Relaxed surfaces of Sr2Pd2Au15 (R-3m)

Miller indices refer to the conventional cell with roughly a = 9.7 Å, c = 14.1 Å. A slab's termination, or an adsorbate's site, needn't be the most stable one. Unless it was free, the lattice is the bulk crystal's, which may come from another functional.

A (01-11) slab with H added as an adsorbate (60 Au, 1 H, 8 Pd and 8 Sr atoms), relaxed in r2SCAN with the first 38 atoms held:
77
Lattice="9.6049 0 0 -4.8025 16.2728 0 0 0 24.7983" pbc="T T F"
Au 0 16.221 6.84
Pd 4.802 15.848 7.231
Au 2.445 1.166 7.406
Au 7.16 1.166 7.406
Au 3.371 9.141 7.358
Au 6.234 9.141 7.358
Au -2.172 14.552 7.388
Au 2.172 14.552 7.388
Au 2.303 6.541 7.459
Au 7.302 6.541 7.459
Sr 4.802 3.556 7.63
Sr 0 9.171 7.607
Au -2.607 11.703 7.631
Au 2.607 11.703 7.631
Au 1.458 3.982 7.769
Au 8.147 3.982 7.769
Pd 4.802 13.39 8.315
Au 0 12.826 8.463
Au 0 1.864 8.707
Au 4.802 6.972 8.721
Pd 0 6.261 9.005
Au -3.366 15.883 9.647
Au 3.366 15.883 9.647
Au 2.424 8.086 9.79
Au 7.181 8.086 9.79
Au 2.874 5.179 9.891
Au 6.731 5.179 9.891
Sr 4.802 10.6 9.893
Au -2.401 13.316 9.891
Au 2.401 13.316 9.891
Sr 0 16.032 9.888
Au 2.424 2.273 9.991
Au 7.181 2.273 9.991
Au -1.437 10.749 10.135
Au 1.437 10.749 10.135
Pd 0 3.999 10.592
Au 4.802 3.35 10.948
Au 0 8.6 11.082
Au 4.801 13.806 11.267
Pd 0 13.063 11.367
Au -1.41 6.425 12.011
Au 1.384 6.403 11.984
Sr -0.005 1.203 12.245
Sr 4.793 6.648 12.242
Au -2.453 14.932 12.156
Au 2.452 14.941 12.155
Au 2.342 3.852 12.304
Au 7.276 3.862 12.289
Au 2.422 9.167 12.349
Au -2.866 12.014 12.319
Au 2.854 12.025 12.32
Au 3.369 1.266 12.435
Au 6.232 1.275 12.44
Au -2.424 9.168 12.352
Pd -0.005 11.095 13.281
Au 0.003 15.246 13.324
Au 4.8 10.208 13.461
Pd 4.863 3.688 13.871
Au 0.004 4.211 13.851
Sr 0.008 8.083 14.545
Au -1.482 13.259 14.478
Au 1.487 13.267 14.491
Au 2.322 5.52 14.56
Au 7.258 5.474 14.567
Sr 4.805 13.624 14.577
Au -2.309 10.687 14.741
Au 2.305 10.697 14.737
Au 7.397 2.542 14.78
Au 2.212 2.577 14.829
Au 3.251 8.132 14.824
Au 6.372 8.11 14.824
Au -2.437 15.97 14.757
Au 2.43 15.967 14.77
Pd 4.806 1.19 14.923
H 4.122 2.751 15.231
Au 0.004 0.949 15.291
Au 4.793 5.987 15.443

A (01-11) slab with H added as an adsorbate (60 Au, 1 H, 8 Pd and 8 Sr atoms), relaxed in r2SCAN with the first 38 atoms held:
77
Lattice="9.6049 0 0 -4.8025 16.2728 0 0 0 24.7983" pbc="T T F"
Au 4.802 5.995 6.806
Au 0 0.906 6.97
Pd 4.802 1.316 7.349
Au 3.238 8.121 7.439
Au 6.366 8.121 7.439
Au 2.154 2.594 7.521
Au 7.451 2.594 7.521
Au -2.43 16.002 7.528
Au 2.43 16.002 7.528
Au -2.251 10.679 7.618
Au 2.251 10.679 7.618
Au 2.364 5.462 7.715
Au 7.241 5.462 7.715
Sr 0 8.029 7.709
Sr 4.802 13.637 7.76
Au -1.455 13.231 7.899
Au 1.455 13.231 7.899
Pd 4.802 3.752 8.449
Au 0 4.352 8.61
Au 4.802 10.212 8.863
Au 0 15.34 8.865
Pd 0 10.841 9.323
Au 3.366 1.317 9.781
Au 6.239 1.317 9.781
Au -2.424 9.114 9.924
Au 2.424 9.114 9.924
Sr 0 1.168 10.022
Au 2.401 3.884 10.025
Au 7.204 3.884 10.025
Sr 4.802 6.601 10.027
Au -2.874 12.021 10.025
Au 2.874 12.021 10.025
Au -2.424 14.927 10.125
Au 2.424 14.927 10.125
Au -1.437 6.451 10.269
Au 1.437 6.451 10.269
Pd 0 13.201 10.726
Au 4.802 13.85 11.082
Au 0 8.58 11.264
Au 4.802 3.391 11.392
Pd 0 4.1 11.535
Au -1.415 10.772 12.157
Au 1.415 10.772 12.157
Au 2.451 2.265 12.289
Au 7.154 2.265 12.289
Sr 4.802 10.563 12.327
Au 2.903 5.193 12.441
Au 6.702 5.193 12.441
Au -2.291 13.356 12.421
Au 2.291 13.356 12.421
Sr 0 15.961 12.411
Au 2.445 8.029 12.474
Au 7.16 8.029 12.474
Au -3.377 15.911 12.57
Au 3.377 15.911 12.57
Pd 0 6.216 13.328
Au 0 1.918 13.474
Au 4.802 6.97 13.631
Au 0 12.699 13.989
Pd 4.802 13.473 13.984
Au 1.458 3.968 14.542
Au 8.147 3.968 14.542
Au -2.658 11.72 14.636
Au 2.658 11.72 14.636
Sr 4.802 3.546 14.701
Sr 0 9.166 14.681
H 4.802 12.017 14.754
Au 2.42 1.202 14.877
Au 7.185 1.202 14.877
Au 2.291 6.533 14.861
Au 7.314 6.533 14.861
Au 3.358 9.131 14.902
Au 6.247 9.131 14.902
Au -2.164 14.615 14.893
Au 2.164 14.615 14.893
Pd 4.802 15.94 15.001
Au 4.802 0.021 15.452

A (01-11) slab with S added as an adsorbate (60 Au, 8 Pd, 1 S and 8 Sr atoms), relaxed in r2SCAN with the first 38 atoms held:
77
Lattice="9.6049 0 0 -4.8025 16.2728 0 0 0 24.7983" pbc="T T F"
Au 4.802 5.995 6.806
Au 0 0.906 6.97
Pd 4.802 1.316 7.349
Au 3.238 8.121 7.439
Au 6.366 8.121 7.439
Au 2.154 2.594 7.521
Au 7.451 2.594 7.521
Au -2.43 16.002 7.528
Au 2.43 16.002 7.528
Au -2.251 10.679 7.618
Au 2.251 10.679 7.618
Au 2.364 5.462 7.715
Au 7.241 5.462 7.715
Sr 0 8.029 7.709
Sr 4.802 13.637 7.76
Au -1.455 13.231 7.899
Au 1.455 13.231 7.899
Pd 4.802 3.752 8.449
Au 0 4.352 8.61
Au 4.802 10.212 8.863
Au 0 15.34 8.865
Pd 0 10.841 9.323
Au 3.366 1.317 9.781
Au 6.239 1.317 9.781
Au -2.424 9.114 9.924
Au 2.424 9.114 9.924
Sr 0 1.168 10.022
Au 2.401 3.884 10.025
Au 7.204 3.884 10.025
Sr 4.802 6.601 10.027
Au -2.874 12.021 10.025
Au 2.874 12.021 10.025
Au -2.424 14.927 10.125
Au 2.424 14.927 10.125
Au -1.437 6.451 10.269
Au 1.437 6.451 10.269
Pd 0 13.201 10.726
Au 4.802 13.85 11.082
Au -0.016 8.579 11.277
Au 4.816 3.385 11.399
Pd -0.001 4.095 11.536
Au -1.383 10.797 12.143
Au 1.413 10.771 12.172
Au 2.455 2.278 12.279
Au 7.17 2.256 12.28
Au 2.965 5.216 12.436
Au 6.729 5.202 12.421
Sr 4.843 10.601 12.415
Au 2.34 13.341 12.41
Sr 0.003 16.006 12.38
Au 2.414 8.041 12.473
Au 7.154 8.092 12.526
Au -2.373 13.314 12.45
Au -3.37 15.927 12.544
Au 3.379 15.918 12.562
Pd -0.012 6.241 13.296
Au 0.02 1.914 13.467
Au 4.779 7.024 13.587
Au 0.028 13.007 13.898
Pd 4.789 13.474 13.927
Au 8.16 3.927 14.536
Au 1.465 3.998 14.512
Sr 4.831 3.579 14.715
Au 2.614 11.763 14.657
Au 7.28 6.419 14.846
Au 2.261 6.569 14.849
Sr -0.06 9.226 14.819
Au -2.507 11.97 14.819
Au 7.224 1.215 14.892
Au 2.422 1.279 14.892
Au 3.276 9.192 14.896
Au 2.206 14.65 14.888
Au -2.173 14.754 14.867
Pd 4.813 15.938 14.995
Au 6.13 8.907 15.057
Au 4.823 0.088 15.419
S -2.276 10.336 16.464

A (01-11) slab with S added as an adsorbate (60 Au, 8 Pd, 1 S and 8 Sr atoms), relaxed in r2SCAN with the first 38 atoms held:
77
Lattice="9.6049 0 0 -4.8025 16.2728 0 0 0 24.7983" pbc="T T F"
Au 4.802 5.995 6.806
Au 0 0.906 6.97
Pd 4.802 1.316 7.349
Au 3.238 8.121 7.439
Au 6.366 8.121 7.439
Au 2.154 2.594 7.521
Au 7.451 2.594 7.521
Au -2.43 16.002 7.528
Au 2.43 16.002 7.528
Au -2.251 10.679 7.618
Au 2.251 10.679 7.618
Au 2.364 5.462 7.715
Au 7.241 5.462 7.715
Sr 0 8.029 7.709
Sr 4.802 13.637 7.76
Au -1.455 13.231 7.899
Au 1.455 13.231 7.899
Pd 4.802 3.752 8.449
Au 0 4.352 8.61
Au 4.802 10.212 8.863
Au 0 15.34 8.865
Pd 0 10.841 9.323
Au 3.366 1.317 9.781
Au 6.239 1.317 9.781
Au -2.424 9.114 9.924
Au 2.424 9.114 9.924
Sr 0 1.168 10.022
Au 2.401 3.884 10.025
Au 7.204 3.884 10.025
Sr 4.802 6.601 10.027
Au -2.874 12.021 10.025
Au 2.874 12.021 10.025
Au -2.424 14.927 10.125
Au 2.424 14.927 10.125
Au -1.437 6.451 10.269
Au 1.437 6.451 10.269
Pd 0 13.201 10.726
Au 4.802 13.85 11.082
Au 0 8.558 11.307
Au 4.802 3.363 11.391
Pd 0 4.134 11.498
Au -1.402 10.767 12.127
Au 1.402 10.767 12.127
Au 2.446 2.238 12.279
Au 7.159 2.238 12.279
Sr 4.802 10.596 12.342
Au 2.53 8.011 12.449
Au 7.075 8.011 12.449
Au -2.314 13.331 12.417
Au 2.314 13.331 12.417
Sr 0 15.964 12.391
Au 2.889 5.181 12.463
Au 6.716 5.181 12.463
Au -3.374 15.901 12.569
Au 3.374 15.901 12.569
Au 0 1.923 13.48
Pd 0 5.842 13.564
Au 4.802 6.888 13.79
Pd 4.802 13.43 13.931
Au 0 12.882 13.982
Au 1.631 3.815 14.602
Au 7.973 3.815 14.602
Sr 4.802 3.516 14.731
Au -2.608 11.734 14.66
Au 2.608 11.734 14.66
Sr 0 9.392 14.778
Au 2.43 1.134 14.901
Au 7.175 1.134 14.901
Au 2.321 6.556 14.888
Au 7.284 6.556 14.888
Au 3.372 9.186 14.866
Au 6.233 9.186 14.866
Au -2.233 14.581 14.908
Au 2.233 14.581 14.908
Pd 4.802 15.899 14.992
Au 0 16.167 15.439
S 0 6.689 15.824

A (01-11) slab with S added as an adsorbate (60 Au, 8 Pd, 1 S and 8 Sr atoms), relaxed in r2SCAN with the first 38 atoms held:
77
Lattice="9.6049 0 0 -4.8025 16.2728 0 0 0 24.7983" pbc="T T F"
Au 4.802 5.995 6.806
Au 0 0.906 6.97
Pd 4.802 1.316 7.349
Au 3.238 8.121 7.439
Au 6.366 8.121 7.439
Au 2.154 2.594 7.521
Au 7.451 2.594 7.521
Au -2.43 16.002 7.528
Au 2.43 16.002 7.528
Au -2.251 10.679 7.618
Au 2.251 10.679 7.618
Au 2.364 5.462 7.715
Au 7.241 5.462 7.715
Sr 0 8.029 7.709
Sr 4.802 13.637 7.76
Au -1.455 13.231 7.899
Au 1.455 13.231 7.899
Pd 4.802 3.752 8.449
Au 0 4.352 8.61
Au 4.802 10.212 8.863
Au 0 15.34 8.865
Pd 0 10.841 9.323
Au 3.366 1.317 9.781
Au 6.239 1.317 9.781
Au -2.424 9.114 9.924
Au 2.424 9.114 9.924
Sr 0 1.168 10.022
Au 2.401 3.884 10.025
Au 7.204 3.884 10.025
Sr 4.802 6.601 10.027
Au -2.874 12.021 10.025
Au 2.874 12.021 10.025
Au -2.424 14.927 10.125
Au 2.424 14.927 10.125
Au -1.437 6.451 10.269
Au 1.437 6.451 10.269
Pd 0 13.201 10.726
Au 4.802 13.85 11.082
Au 0 8.583 11.252
Au 4.802 3.376 11.395
Pd 0 4.066 11.524
Au -1.413 10.777 12.133
Au 1.413 10.777 12.133
Au 2.441 2.263 12.288
Au 7.164 2.263 12.288
Sr 4.802 10.556 12.312
Au 2.899 5.185 12.443
Au 6.706 5.185 12.443
Au -2.323 13.348 12.433
Au 2.323 13.348 12.433
Sr 0 15.969 12.408
Au 2.449 8.056 12.472
Au 7.156 8.056 12.472
Au -3.377 15.907 12.569
Au 3.377 15.907 12.569
Pd 0 6.194 13.249
Au 0 1.916 13.495
Au 4.802 6.955 13.584
Au 0 12.726 13.948
Pd 4.802 13.377 14.068
Au 1.464 3.987 14.55
Au 8.14 3.987 14.55
Sr 4.802 3.529 14.703
Sr 0 9.164 14.686
Au -2.413 11.743 14.713
Au 2.413 11.743 14.713
Au 2.25 6.572 14.839
Au 7.355 6.572 14.839
Au 2.395 1.218 14.89
Au 7.21 1.218 14.89
Au 3.314 9.085 14.94
Au 6.291 9.085 14.94
Au -2.142 14.661 14.885
Au 2.142 14.661 14.885
Pd 4.802 15.898 14.977
S 4.802 11.229 15.327
Au 4.802 0.088 15.454

A (10-11) slab with O2H added as an adsorbate (30 Au, 1 H, 2 O, 4 Pd and 4 Sr atoms), relaxed in r2SCAN with the first 19 atoms held:
41
Lattice="7.2448 0 0 -0.8777 7.1914 0 0 0 29.2977" pbc="T T F"
Pd -0.769 7.095 7.029
Au 0.705 2.691 7.137
Au 3.781 6.165 7.137
Au 2.785 0.966 7.15
Au 5.745 4.31 7.15
Pd 5.412 1.623 7.912
Au 1.172 5.377 8.024
Au 1.085 0.994 9.388
Sr 3.348 3.45 9.395
Au 5.512 5.994 9.388
Au -0.335 3.614 9.661
Au 2.739 7.086 9.661
Au 5.928 1.166 10.726
Au 0.956 2.391 11.795
Au 4.11 5.953 11.795
Sr 0.37 6.087 11.915
Au 3.584 1.322 12.162
Au 5.489 3.473 12.162
Au 2.778 3.955 13.198
Pd 6.365 0.786 13.594
Au 1.863 1.55 14.299
Au 0.143 3.685 14.301
Au 5.061 5.161 14.298
Au 2.72 6.597 14.286
Pd 4.599 2.357 14.985
Au 0.103 6.334 15.403
Au 4.65 6.874 16.407
Au 0.175 1.776 16.455
Sr 2.487 4.25 16.715
Au 2.832 0.69 16.772
Au 6.017 4.339 16.785
Au 5.072 1.949 17.925
Au 0.047 3.181 18.977
Au 3.26 6.796 18.995
Au 2.58 2.113 19.148
Au 4.589 4.375 19.174
Sr -0.53 6.887 19.23
Au 2.051 4.641 20.082
O 0.348 5.68 21.091
O 0.539 7.104 21.454
H 1.496 7.168 21.586

A (10-11) slab with O2H added as an adsorbate (30 Au, 1 H, 2 O, 4 Pd and 4 Sr atoms), relaxed in r2SCAN with the first 19 atoms held:
41
Lattice="7.2448 0 0 -0.8777 7.1914 0 0 0 29.2977" pbc="T T F"
Pd -0.769 7.095 7.029
Au 0.705 2.691 7.137
Au 3.781 6.165 7.137
Au 2.785 0.966 7.15
Au 5.745 4.31 7.15
Pd 5.412 1.623 7.912
Au 1.172 5.377 8.024
Au 1.085 0.994 9.388
Sr 3.348 3.45 9.395
Au 5.512 5.994 9.388
Au -0.335 3.614 9.661
Au 2.739 7.086 9.661
Au 5.928 1.166 10.726
Au 0.956 2.391 11.795
Au 4.11 5.953 11.795
Sr 0.37 6.087 11.915
Au 3.584 1.322 12.162
Au 5.489 3.473 12.162
Au 2.778 3.955 13.198
Pd 6.393 0.776 13.592
Au 1.861 1.537 14.306
Au 0.149 3.655 14.298
Au 5.096 5.191 14.274
Au 2.743 6.595 14.295
Pd 4.6 2.38 14.897
Au 0.153 6.321 15.42
Au 4.721 6.911 16.385
Au 0.278 1.762 16.582
Sr 2.567 4.219 16.73
Au 6.041 4.286 16.71
Au 2.907 0.714 16.756
Au 5.095 1.981 17.932
Au 0.068 3.29 18.985
Au 3.376 6.76 18.954
Au 2.634 1.96 19.226
Au 4.736 4.415 19.202
Sr -0.397 6.773 19.269
Au 2.135 4.604 19.944
O 1.679 0.696 20.96
O 0.273 0.987 21.279
H 0.262 1.957 21.33

A (01-11) slab with O2H added as an adsorbate (60 Au, 1 H, 2 O, 8 Pd and 8 Sr atoms), relaxed in r2SCAN with the first 38 atoms held:
79
Lattice="9.6049 0 0 -4.8025 16.2728 0 0 0 24.7983" pbc="T T F"
Au 4.802 5.995 6.806
Au 0 0.906 6.97
Pd 4.802 1.316 7.349
Au 3.238 8.121 7.439
Au 6.366 8.121 7.439
Au 2.154 2.594 7.521
Au 7.451 2.594 7.521
Au -2.43 16.002 7.528
Au 2.43 16.002 7.528
Au -2.251 10.679 7.618
Au 2.251 10.679 7.618
Au 2.364 5.462 7.715
Au 7.241 5.462 7.715
Sr 0 8.029 7.709
Sr 4.802 13.637 7.76
Au -1.455 13.231 7.899
Au 1.455 13.231 7.899
Pd 4.802 3.752 8.449
Au 0 4.352 8.61
Au 4.802 10.212 8.863
Au 0 15.34 8.865
Pd 0 10.841 9.323
Au 3.366 1.317 9.781
Au 6.239 1.317 9.781
Au -2.424 9.114 9.924
Au 2.424 9.114 9.924
Sr 0 1.168 10.022
Au 2.401 3.884 10.025
Au 7.204 3.884 10.025
Sr 4.802 6.601 10.027
Au -2.874 12.021 10.025
Au 2.874 12.021 10.025
Au -2.424 14.927 10.125
Au 2.424 14.927 10.125
Au -1.437 6.451 10.269
Au 1.437 6.451 10.269
Pd 0 13.201 10.726
Au 4.802 13.85 11.082
Au 0.008 8.593 11.235
Au 4.797 3.38 11.404
Pd -0.017 4.128 11.555
Au -1.343 10.813 12.134
Au 1.455 10.751 12.167
Au 2.439 2.255 12.286
Au 7.161 2.28 12.297
Sr 4.836 10.582 12.336
Au 2.921 5.186 12.444
Au 6.651 5.205 12.434
Au -2.313 13.34 12.421
Au 2.321 13.33 12.419
Sr 0 16.001 12.404
Au 2.379 7.989 12.526
Au 7.202 8.07 12.456
Au -3.376 15.897 12.564
Au 3.366 15.899 12.562
Pd 0.209 6.232 13.392
Au -0.01 1.871 13.498
Au 4.846 7.07 13.5
Pd 4.816 13.39 13.937
Au 0.012 12.876 13.976
Au 8.214 4.022 14.446
Au 1.474 3.915 14.489
Sr 0.054 9.161 14.684
Au -2.574 11.729 14.666
Au 2.614 11.718 14.663
Au 7.425 6.595 14.789
Au 2.432 1.146 14.859
Au 7.177 1.147 14.854
Au 2.467 6.459 14.948
Au 3.422 9.175 14.855
Au 6.294 9.171 14.887
Au -2.208 14.583 14.91
Au 2.225 14.568 14.909
Sr 4.829 3.644 14.973
Pd 4.802 15.86 14.993
Au 0.007 16.215 15.443
O 4.17 5.577 16.23
O 3.806 4.432 17.101
H 4.141 4.738 17.951

A (01-11) slab with O2H added as an adsorbate (60 Au, 1 H, 2 O, 8 Pd and 8 Sr atoms), relaxed in r2SCAN with the first 38 atoms held:
79
Lattice="9.6049 0 0 -4.8025 16.2728 0 0 0 24.7983" pbc="T T F"
Au 0 16.221 6.84
Pd 4.802 15.848 7.231
Au 2.445 1.166 7.406
Au 7.16 1.166 7.406
Au 3.371 9.141 7.358
Au 6.234 9.141 7.358
Au -2.172 14.552 7.388
Au 2.172 14.552 7.388
Au 2.303 6.541 7.459
Au 7.302 6.541 7.459
Sr 4.802 3.556 7.63
Sr 0 9.171 7.607
Au -2.607 11.703 7.631
Au 2.607 11.703 7.631
Au 1.458 3.982 7.769
Au 8.147 3.982 7.769
Pd 4.802 13.39 8.315
Au 0 12.826 8.463
Au 0 1.864 8.707
Au 4.802 6.972 8.721
Pd 0 6.261 9.005
Au -3.366 15.883 9.647
Au 3.366 15.883 9.647
Au 2.424 8.086 9.79
Au 7.181 8.086 9.79
Au 2.874 5.179 9.891
Au 6.731 5.179 9.891
Sr 4.802 10.6 9.893
Au -2.401 13.316 9.891
Au 2.401 13.316 9.891
Sr 0 16.032 9.888
Au 2.424 2.273 9.991
Au 7.181 2.273 9.991
Au -1.437 10.749 10.135
Au 1.437 10.749 10.135
Pd 0 3.999 10.592
Au 4.802 3.35 10.948
Au 0 8.6 11.082
Au 4.798 13.813 11.268
Pd -0.016 13.051 11.396
Au -1.344 6.385 11.983
Au 1.454 6.451 12.021
Au -2.453 14.924 12.154
Au 2.456 14.947 12.15
Sr 0.004 1.191 12.267
Au 2.342 3.869 12.289
Au 7.277 3.858 12.293
Sr 4.834 6.613 12.251
Au -2.412 9.112 12.328
Au -2.947 11.992 12.303
Au 2.905 12.025 12.316
Au 3.369 1.295 12.427
Au 6.236 1.295 12.429
Au 2.365 9.213 12.394
Pd 0.223 11.017 13.282
Au -0.003 15.311 13.312
Au 4.841 10.117 13.365
Pd 4.816 3.73 13.817
Au 0.021 4.282 13.798
Au -1.403 13.206 14.332
Au 1.477 13.309 14.4
Au 2.38 5.467 14.579
Au 7.28 5.458 14.581
Sr 0.048 8.057 14.572
Au -2.162 10.627 14.648
Au -2.405 15.999 14.729
Au 2.43 16.012 14.739
Au 2.227 2.571 14.773
Au 7.418 2.561 14.771
Au 3.297 8.095 14.767
Au 6.408 8.089 14.816
Au 2.472 10.77 14.816
Pd 4.812 1.273 14.869
Sr 4.85 13.521 14.89
Au 0.021 0.923 15.305
Au 4.833 5.968 15.474
O 4.084 11.662 16.19
H 2.729 12.847 16.914
O 3.696 12.854 16.982

A (01-11) slab (60 Au, 8 Pd and 8 Sr atoms), relaxed in r2SCAN with the first 38 atoms held:
76
Lattice="9.6049 0 0 -4.8025 16.2728 0 0 0 24.7983" pbc="T T F"
Au 0 16.221 6.84
Pd 4.802 15.848 7.231
Au 2.445 1.166 7.406
Au 7.16 1.166 7.406
Au 3.371 9.141 7.358
Au 6.234 9.141 7.358
Au -2.172 14.552 7.388
Au 2.172 14.552 7.388
Au 2.303 6.541 7.459
Au 7.302 6.541 7.459
Sr 4.802 3.556 7.63
Sr 0 9.171 7.607
Au -2.607 11.703 7.631
Au 2.607 11.703 7.631
Au 1.458 3.982 7.769
Au 8.147 3.982 7.769
Pd 4.802 13.39 8.315
Au 0 12.826 8.463
Au 0 1.864 8.707
Au 4.802 6.972 8.721
Pd 0 6.261 9.005
Au -3.366 15.883 9.647
Au 3.366 15.883 9.647
Au 2.424 8.086 9.79
Au 7.181 8.086 9.79
Au 2.874 5.179 9.891
Au 6.731 5.179 9.891
Sr 4.802 10.6 9.893
Au -2.401 13.316 9.891
Au 2.401 13.316 9.891
Sr 0 16.032 9.888
Au 2.424 2.273 9.991
Au 7.181 2.273 9.991
Au -1.437 10.749 10.135
Au 1.437 10.749 10.135
Pd 0 3.999 10.592
Au 4.802 3.35 10.948
Au 0 8.6 11.082
Au 4.802 13.812 11.267
Pd 0.001 13.079 11.377
Au -1.4 6.417 11.997
Au 1.4 6.417 11.998
Au -2.449 14.934 12.155
Au 2.447 14.934 12.155
Sr 0 1.212 12.258
Au 2.345 3.858 12.294
Au 7.259 3.859 12.294
Sr 4.801 6.616 12.256
Au 2.428 9.157 12.349
Au -2.884 12.009 12.313
Au 2.88 12.008 12.313
Au 3.372 1.277 12.431
Au 6.232 1.278 12.431
Au -2.428 9.159 12.35
Pd -0.006 11.071 13.264
Au -0.001 15.263 13.339
Au 4.8 10.195 13.475
Pd 4.802 3.718 13.823
Au -0.001 4.288 13.786
Sr -0.001 8.07 14.543
Au -1.488 13.255 14.459
Au 1.481 13.252 14.456
Au 2.354 5.466 14.573
Au 7.25 5.467 14.572
Sr 4.8 13.637 14.579
Au -2.309 10.686 14.734
Au 2.299 10.682 14.73
Au 2.195 2.547 14.763
Au 7.408 2.548 14.763
Au 3.238 8.101 14.82
Au 6.364 8.103 14.82
Au -2.412 15.979 14.76
Au 2.409 15.978 14.759
Pd 4.801 1.254 14.865
Au -0.002 0.89 15.3
Au 4.802 5.971 15.469

A (10-11) slab (30 Au, 4 Pd and 4 Sr atoms), relaxed in r2SCAN with the first 14 atoms held:
38
Lattice="7.2448 0 0 -0.8777 7.1914 0 0 0 29.2977" pbc="T T F"
Au 5.928 1.166 11.976
Au 0.956 2.391 13.045
Au 4.11 5.953 13.045
Sr 0.37 6.087 13.165
Au 3.584 1.322 13.412
Au 5.489 3.473 13.412
Au 2.778 3.955 14.448
Pd 6.373 0.772 14.849
Au 1.867 1.554 15.551
Au 0.15 3.706 15.551
Au 5.05 5.15 15.551
Au 2.706 6.594 15.551
Pd 4.606 2.336 16.253
Au 0.078 6.345 16.653
Pd -0.769 7.095 8.283
Au 2.784 0.966 8.402
Au 0.705 2.691 8.388
Au 5.745 4.311 8.402
Au 3.781 6.166 8.388
Pd 5.41 1.625 9.164
Au 1.173 5.376 9.272
Au 1.086 0.994 10.64
Sr 3.348 3.45 10.648
Au 5.512 5.993 10.64
Au -0.334 3.615 10.912
Au 2.738 7.085 10.912
Au 0.111 1.777 17.682
Au 4.616 6.866 17.682
Au 2.816 0.713 18.015
Sr 2.495 4.205 17.951
Au 6.001 4.31 18.015
Au 5.016 1.973 19.224
Sr -0.413 6.78 20.183
Au -0.014 3.169 20.286
Au 3.22 6.821 20.286
Au 2.495 2.002 20.475
Au 4.682 4.472 20.475
Au 2.028 4.619 21.149

A (10-11) slab (60 Au, 8 Pd and 8 Sr atoms), relaxed in r2SCAN with the first 28 atoms held:
76
Lattice="7.2448 0 0 1.7555 14.3828 0 0 0 29.6986" pbc="T T F"
Au 0.439 0.389 12.377
Au 1.317 7.58 12.377
Au 5.411 1.614 13.446
Au 2.257 5.175 13.446
Au 6.289 8.805 13.446
Au 3.135 12.367 13.446
Sr 5.997 5.31 13.566
Sr 6.875 12.501 13.566
Au 2.783 0.545 13.813
Au 0.878 2.696 13.813
Au 3.661 7.736 13.813
Au 1.755 9.888 13.813
Au 3.589 3.178 14.849
Au 4.467 10.369 14.849
Pd 8.117 7.186 15.25
Pd 8.995 14.378 15.25
Au 4.5 0.777 15.952
Au 6.217 2.929 15.952
Au 1.317 4.373 15.952
Au 3.661 5.817 15.952
Au 5.378 7.969 15.952
Au 7.095 10.12 15.952
Au 2.194 11.564 15.952
Au 4.538 13.008 15.952
Pd 1.761 1.559 16.653
Pd 2.639 8.751 16.653
Au 6.289 5.568 17.054
Au 7.166 12.759 17.054
Au 3.948 9.908 8.325
Pd 7.215 6.297 8.706
Au 4.511 7.251 8.735
Au 6.571 9.028 8.683
Au 1.387 10.782 8.737
Au 3.391 12.632 8.705
Pd 7.927 13.525 8.717
Au 3.535 0.215 8.82
Au 5.635 1.918 8.812
Au 0.621 3.504 8.814
Au 2.599 5.333 8.809
Pd 1.92 8.113 9.398
Au 5.974 11.712 9.408
Pd 0.919 0.82 9.578
Au 5.221 4.611 9.674
Au 6.17 7.415 11.027
Au 1.709 12.402 11.04
Au 5.249 0.207 11.067
Sr 3.018 2.67 11.051
Au 0.86 5.204 11.059
Au 6.69 2.831 11.317
Au 3.631 6.33 11.304
Sr 3.9 9.879 11.318
Au 7.556 10.026 11.268
Au 4.494 13.45 11.282
Au 7.151 8.183 18.039
Au 6.289 1.006 18.072
Au 1.752 6.078 18.098
Au 2.652 13.301 18.052
Sr 3.87 3.407 18.34
Sr 4.764 10.634 18.32
Au 7.606 3.535 18.423
Au 4.415 7.152 18.424
Au 8.489 10.744 18.438
Au 5.342 14.299 18.428
Au 1.409 1.186 19.635
Au 2.158 8.387 19.647
Sr 7.807 13.189 20.544
Sr 6.715 6.07 20.568
Au 7.086 9.668 20.585
Au 4.134 13.102 20.64
Au 6.412 2.366 20.694
Au 3.152 6.054 20.678
Au 2.761 10.822 20.838
Au 3.933 1.145 20.891
Au 1.665 3.718 20.871
Au 4.648 8.621 20.859
Au 4.33 3.81 21.485

A (11-20) slab (45 Au, 6 Pd and 6 Sr atoms), relaxed in r2SCAN with the first 19 atoms held:
57
Lattice="7.2448 0 0 1.7555 10.7056 0 0 0 28.3705" pbc="T T F"
Au 5.34 1.602 12.502
Au 3.661 9.104 12.502
Au 0.878 5.353 12.994
Au 5.411 4.302 13.444
Au 3.589 6.404 13.444
Au 2.712 1.051 13.489
Au 0.439 2.676 13.467
Au 1.317 8.029 13.467
Au 6.289 9.655 13.489
Au 0 0 13.939
Au 2.783 3.751 14.431
Au 6.217 6.954 14.431
Au 1.38 1.6 15.868
Sr 5.119 1.781 15.868
Pd 7.239 4.302 15.868
Au 4.5 5.353 15.868
Pd 1.761 6.404 15.868
Sr 3.881 8.925 15.868
Au 7.621 9.105 15.868
Au 3.039 3.566 8.067
Au 5.961 7.14 8.067
Au 5.55 4.469 8.61
Au 3.451 6.237 8.61
Au 0 0 8.733
Au 2.584 0.935 8.664
Au 0.505 2.678 8.695
Au 8.495 8.028 8.695
Au 6.416 9.771 8.664
Au 0.878 5.353 9.134
Au 5.155 1.802 9.337
Au 3.846 8.903 9.337
Au 3.622 0 11.046
Sr 2.983 3.584 11.126
Au 6.7 3.707 11.056
Au 2.3 6.998 11.056
Sr 6.017 7.122 11.126
Pd 0.919 1.038 11.218
Pd 8.082 9.668 11.218
Au 2.711 3.86 17.304
Au 6.289 6.845 17.304
Au 0 0 17.736
Au 2.843 1.123 18.182
Au 7.611 2.713 18.157
Au 1.389 7.993 18.157
Au 6.157 9.583 18.182
Au 5.345 4.272 18.424
Au 3.655 6.434 18.424
Au 0.878 5.353 18.954
Au 5.43 1.54 19.47
Au 3.57 9.166 19.47
Pd 0.965 1.03 20.303
Pd 8.035 9.675 20.303
Sr 2.969 3.431 20.549
Sr 6.031 7.274 20.549
Au 6.909 3.572 20.736
Au 2.091 7.133 20.736
Au 3.622 0 20.778
